Relaxed surfaces of Ti5C4O (R-3m)

Miller indices refer to the conventional cell with roughly a = 3.1 Å, c = 37.6 Å. A slab's termination, or an adsorbate's site, needn't be the most stable one. Unless it was free, the lattice is the bulk crystal's, which may come from another functional.

A (1 0 -1 10) slab (20 C, 5 O and 25 Ti atoms), relaxed in r2SCAN:
50
Lattice="3.0576 0 0 0 15.2837 0 0 0 23.4794" pbc="T T F"
C 1.529 1.593 7.369
C 1.529 7.601 7.385
C 1.529 10.703 7.358
C 1.529 13.781 7.365
Ti 0 2.964 7.531
O 1.529 4.629 7.484
Ti 0 9.238 7.508
Ti 0 12.245 7.49
Ti 0 15.259 7.497
Ti 0 6.268 7.562
Ti 1.529 7.758 9.544
C 0 0.013 9.555
Ti 1.529 1.494 9.626
C 0 3.084 9.552
O 0 6.143 9.579
C 0 9.184 9.586
Ti 1.529 10.74 9.58
C 0 12.246 9.552
Ti 1.529 13.756 9.595
Ti 1.529 4.488 9.65
Ti 0 0 11.74
C 1.529 1.527 11.745
C 1.529 4.608 11.729
O 1.529 7.642 11.74
Ti 0 9.265 11.652
C 1.529 10.676 11.75
Ti 0 12.255 11.712
C 1.529 13.756 11.734
Ti 0 3.029 11.768
Ti 0 6.019 11.828
Ti 1.529 10.795 13.829
Ti 1.529 1.527 13.884
C 0 3.037 13.927
Ti 1.529 4.544 13.9
C 0 6.099 13.893
Ti 1.529 7.526 13.936
O 0 9.141 13.9
C 0 12.2 13.927
Ti 1.529 13.79 13.853
C 0 15.271 13.924
Ti 0 9.015 15.917
Ti 0 12.319 15.949
Ti 0 0.025 15.983
Ti 0 3.038 15.989
Ti 0 6.046 15.972
O 1.529 10.654 15.996
C 1.529 1.503 16.114
C 1.529 4.581 16.122
C 1.529 7.683 16.095
C 1.529 13.69 16.11

A (0001) slab (8 C, 2 O and 10 Ti atoms), relaxed in r2SCAN:
20
Lattice="3.0576 0 0 0 5.2958 0 0 0 27.1774" pbc="T T F"
O 0 0.092 7.635
Ti 1.529 4.508 8.627
Ti 0 1.675 8.721
C 1.529 0.887 9.831
C 0 3.532 9.765
Ti 1.529 2.667 11.124
Ti 0 5.28 11.164
C 0 1.767 12.332
C 1.529 4.411 12.333
Ti 1.529 0.883 13.589
Ti 0 3.531 13.589
C 1.529 2.65 14.844
C 0 5.294 14.845
Ti 0 1.781 16.013
Ti 1.529 4.394 16.053
C 1.529 0.878 17.346
C 0 3.529 17.412
Ti 0 0.09 18.456
Ti 1.529 2.554 18.55
O 0 1.674 19.542

A (10-14) slab (20 C, 5 O and 25 Ti atoms), relaxed in r2SCAN:
50
Lattice="3.0576 0 0 0 12.9672 0 0 0 29.0306" pbc="T T F"
Ti 0 7.35 7.786
C 1.529 8.617 7.946
Ti 0 10.153 8.582
C 1.529 11.542 8.896
Ti 0 12.936 9.526
O 0 6.704 9.572
C 1.529 1.429 9.888
Ti 1.529 8.081 10.077
Ti 0 2.749 10.485
C 0 9.425 10.53
C 1.529 4.288 10.854
Ti 1.529 10.859 11.03
Ti 0 5.536 11.3
C 0 12.27 11.492
Ti 1.529 0.7 12.009
O 1.529 7.249 12.014
C 0 2.158 12.458
Ti 0 8.776 12.494
Ti 1.529 3.536 12.978
C 1.529 10.072 13.07
C 0 5.08 13.402
Ti 0 11.575 13.53
C 1.529 0.002 14.035
Ti 1.529 6.342 13.962
Ti 0 1.442 14.515
O 0 7.926 14.515
C 1.529 2.882 14.996
Ti 1.529 9.509 15.069
Ti 0 4.277 15.5
C 0 10.771 15.628
C 1.529 5.779 15.96
Ti 1.529 12.315 16.053
Ti 0 7.075 16.536
C 0 0.726 16.573
Ti 1.529 2.184 17.022
O 1.529 8.602 17.017
C 0 3.581 17.539
Ti 0 10.315 17.73
Ti 1.529 4.992 18.001
C 1.529 11.563 18.177
Ti 0 0.135 18.546
C 0 6.426 18.501
Ti 1.529 7.77 18.953
C 1.529 1.455 19.142
Ti 0 2.915 19.505
O 0 9.147 19.459
C 1.529 4.309 20.135
Ti 0 5.698 20.448
C 1.529 7.234 21.085
Ti 0 8.501 21.245

A (10-17) slab (40 C, 10 O and 50 Ti atoms), relaxed in r2SCAN:
100
Lattice="6.1151 0 0 -1.5288 13.9233 0 0 0 26.5647" pbc="T T F"
O 1.529 3.256 7.537
Ti 0.083 4.542 7.806
Ti 2.975 4.543 7.809
C 4.586 5.859 7.826
C 1.529 5.947 7.87
Ti -0.004 7.461 8.203
Ti 3.061 7.463 8.2
C 1.529 8.913 8.283
C 4.585 8.916 8.283
Ti 0.001 10.385 8.643
Ti 3.056 10.388 8.642
C 1.529 11.901 8.738
C 4.586 11.902 8.74
Ti 0 13.303 9.073
Ti 3.058 13.321 9.08
C -0.009 0.985 9.156
C 3.066 0.984 9.158
Ti 1.528 2.264 9.314
Ti 4.587 2.329 9.485
O 3.073 4.098 9.749
O -0.016 4.099 9.753
Ti 1.528 5.677 10.017
Ti 4.587 5.697 9.963
C -0.003 7.077 10.248
C 3.06 7.074 10.25
Ti 1.526 8.607 10.491
Ti 4.588 8.608 10.483
C -0.001 10.081 10.693
C 3.058 10.081 10.697
Ti 1.528 11.561 10.951
Ti 4.586 11.56 10.951
C 0 13.083 11.127
C 3.058 13.083 11.128
Ti 0.005 0.613 11.392
Ti 3.053 0.615 11.393
C 1.53 2.22 11.516
C 4.586 2.2 11.549
Ti 0.012 3.558 11.842
Ti 3.048 3.566 11.85
O 1.525 5.218 12.128
O 4.588 5.207 12.082
Ti -0.003 6.822 12.297
Ti 3.06 6.837 12.305
C 1.529 8.199 12.633
C 4.586 8.198 12.637
Ti 0 9.762 12.834
Ti 3.056 9.771 12.821
C 1.53 11.24 13.069
C 4.585 11.238 13.069
Ti 0.001 12.748 13.283
Ti 3.057 12.748 13.282
C 0.001 0.335 13.496
C 3.056 0.334 13.495
Ti 1.53 1.803 13.744
Ti 4.587 1.812 13.731
C 0.001 3.375 13.928
C 3.058 3.375 13.931
Ti 1.526 4.736 14.26
Ti 4.589 4.751 14.267
O 3.061 6.355 14.436
O -0.001 6.366 14.483
Ti 1.538 8.007 14.714
Ti 4.575 8.016 14.723
C 0 9.374 15.016
C 3.057 9.353 15.048
Ti 1.534 10.958 15.172
Ti 4.581 10.96 15.172
C 0 12.413 15.437
C 3.057 12.414 15.437
Ti 0 0.013 15.614
Ti 3.058 0.013 15.614
C 1.528 1.492 15.868
C 4.587 1.493 15.871
Ti -0.002 2.965 16.082
Ti 3.061 2.966 16.073
C 1.526 4.499 16.314
C 4.589 4.496 16.317
Ti 3.059 5.896 16.547
Ti 0 5.876 16.601
O 1.513 7.475 16.815
O 4.603 7.474 16.812
Ti 0 9.245 17.08
Ti 3.058 9.309 17.251
C 1.521 10.589 17.407
C 4.595 10.589 17.408
Ti 0 12.175 17.485
Ti 3.057 12.193 17.492
C 1.529 13.595 17.827
C 4.587 13.595 17.825
Ti 1.53 1.186 17.923
Ti 4.586 1.188 17.922
C 0.001 2.657 18.281
C 3.057 2.66 18.282
Ti 1.525 4.11 18.365
Ti 4.59 4.112 18.362
C 3.058 5.626 18.694
C 0 5.714 18.739
Ti 1.612 7.03 18.756
Ti 4.503 7.031 18.758
O 3.057 8.317 19.028

A (10-17) slab (20 C, 5 O and 25 Ti atoms), relaxed in r2SCAN with the first 18 atoms held:
50
Lattice="3.0576 0 0 -1.5288 13.9233 0 0 0 26.3783" pbc="T T F"
C 0 13.087 11.145
Ti 0 0.63 11.404
C 1.529 2.218 11.602
Ti 0 3.587 11.909
O 1.529 5.199 12.096
Ti 0 6.812 12.282
C 1.529 8.181 12.589
Ti 0 9.768 12.788
C 1.529 11.235 13.047
Ti 0 12.748 13.282
C 0 0.339 13.518
Ti 1.529 1.805 13.777
C 0 3.393 13.975
Ti 1.529 4.762 14.282
O 0 6.374 14.469
Ti 1.529 7.987 14.655
C 0 9.356 14.962
Ti 1.529 10.943 15.161
O 1.529 3.216 7.657
Ti 0 4.507 7.832
C 1.529 5.941 7.863
Ti 0 7.453 8.178
C 1.529 8.935 8.264
Ti 0 10.386 8.622
C 1.529 11.908 8.738
Ti 0 13.302 9.09
C 0 0.96 9.189
Ti 1.529 2.265 9.353
O 0 4.159 9.782
Ti 1.529 5.707 9.984
C 0 7.088 10.23
Ti 1.529 8.609 10.461
C 0 10.086 10.673
Ti 1.529 11.564 10.943
C 0 12.396 15.442
Ti 0 0.003 15.636
C 1.529 1.488 15.899
Ti 0 2.976 16.106
C 1.529 4.508 16.332
Ti 0 5.913 16.588
O 1.529 7.494 16.78
Ti 0 9.218 17.077
C 1.529 10.537 17.397
Ti 0 12.144 17.493
C 1.529 13.576 17.84
Ti 1.529 1.174 17.943
C 0 2.679 18.309
Ti 1.529 4.12 18.372
C 0 5.751 18.731
Ti 1.529 7.061 18.741
